Relaxed surfaces of Mg2Rh4GaGe (P4/mmm)

Miller indices refer to the conventional cell with roughly a = 4.3 Å, c = 6.1 Å. A slab's termination, or an adsorbate's site, needn't be the most stable one. Unless it was free, the lattice is the bulk crystal's, which may come from another functional.

A (112) slab (4 Ga, 4 Ge, 8 Mg and 16 Rh atoms), relaxed in r2SCAN:
32
Lattice="6.0472 0 0 0 8.5557 0 0 0 20.7828" pbc="T T F"
Mg 3.024 2.12 6.915
Mg 3.024 6.436 6.882
Ga 0 2.141 7.191
Ge 0 6.417 7.215
Rh 1.473 4.303 7.323
Rh 4.574 4.303 7.323
Rh 1.449 8.53 7.294
Rh 4.598 8.53 7.294
Ga 3.024 0.005 9.318
Rh 1.524 2.154 9.312
Rh 4.523 2.154 9.312
Ge 3.024 4.279 9.325
Rh 1.539 6.407 9.297
Rh 4.508 6.407 9.297
Mg 0 4.287 9.392
Mg 0 8.552 9.379
Mg 3.024 2.139 11.391
Mg 3.024 6.429 11.404
Rh 1.485 0.019 11.486
Rh 4.563 0.019 11.486
Ge 0 2.147 11.458
Rh 1.499 4.272 11.47
Rh 4.548 4.272 11.47
Ga 0 6.421 11.465
Rh 1.551 2.122 13.46
Rh 4.496 2.122 13.46
Rh 1.574 6.452 13.489
Rh 4.473 6.452 13.489
Ge 3.024 0.008 13.567
Ga 3.024 4.285 13.592
Mg 0 4.306 13.867
Mg 0 8.546 13.901

A (112) slab with H added as an adsorbate (4 Ga, 4 Ge, 1 H, 8 Mg and 16 Rh atoms), relaxed in r2SCAN with the first 16 atoms held:
33
Lattice="6.0472 0 0 0 8.5557 0 0 0 20.7828" pbc="T T F"
Mg 3.024 6.436 5.632
Mg 3.024 2.12 5.665
Ga 0 2.141 5.941
Ge 0 6.417 5.965
Rh 1.449 8.53 6.044
Rh 4.598 8.53 6.044
Rh 1.473 4.303 6.073
Rh 4.574 4.303 6.073
Rh 1.539 6.407 8.047
Rh 4.508 6.407 8.047
Ga 3.024 0.005 8.068
Rh 1.524 2.154 8.062
Rh 4.523 2.154 8.062
Mg 0 4.287 8.142
Ge 3.024 4.279 8.075
Mg 0 8.552 8.129
Mg 3.024 2.133 10.134
Rh 1.484 0.008 10.238
Rh 4.563 0.007 10.238
Ge 0 2.142 10.211
Rh 1.498 4.273 10.217
Rh 4.55 4.273 10.217
Ga 0 6.417 10.222
Mg 3.024 6.425 10.163
Rh 1.556 2.116 12.195
Rh 4.49 2.116 12.196
Ge 3.024 0.02 12.333
Rh 1.589 6.441 12.311
Rh 4.458 6.441 12.314
Ga 3.024 4.26 12.353
Mg 0 4.271 12.625
Mg 0 0.01 12.66
H 0 6.421 13.172

A (112) slab with H added as an adsorbate (4 Ga, 4 Ge, 1 H, 8 Mg and 16 Rh atoms), relaxed in r2SCAN with the first 16 atoms held:
33
Lattice="6.0472 0 0 0 8.5557 0 0 0 20.7828" pbc="T T F"
Mg 3.024 6.436 5.632
Mg 3.024 2.12 5.665
Ga 0 2.141 5.941
Ge 0 6.417 5.965
Rh 1.449 8.53 6.044
Rh 4.598 8.53 6.044
Rh 1.473 4.303 6.073
Rh 4.574 4.303 6.073
Rh 1.539 6.407 8.047
Rh 4.508 6.407 8.047
Ga 3.024 0.005 8.068
Rh 1.524 2.154 8.062
Rh 4.523 2.154 8.062
Mg 0 4.287 8.142
Ge 3.024 4.279 8.075
Mg 0 8.552 8.129
Mg 3.022 6.432 10.143
Rh 1.48 0.021 10.239
Rh 4.557 0.045 10.224
Ge 0.015 2.138 10.217
Mg 3.026 2.146 10.163
Rh 1.485 4.262 10.227
Rh 4.55 4.268 10.211
Ga 6.045 6.424 10.214
Rh 1.578 2.099 12.228
Rh 1.583 6.428 12.225
Rh 4.465 6.447 12.21
Ge 3.044 0.014 12.312
Rh 4.586 2.088 12.278
Ga 3.032 4.265 12.322
Mg 6.02 4.289 12.687
Mg 0.018 8.508 12.702
H 4.9 2.754 13.733
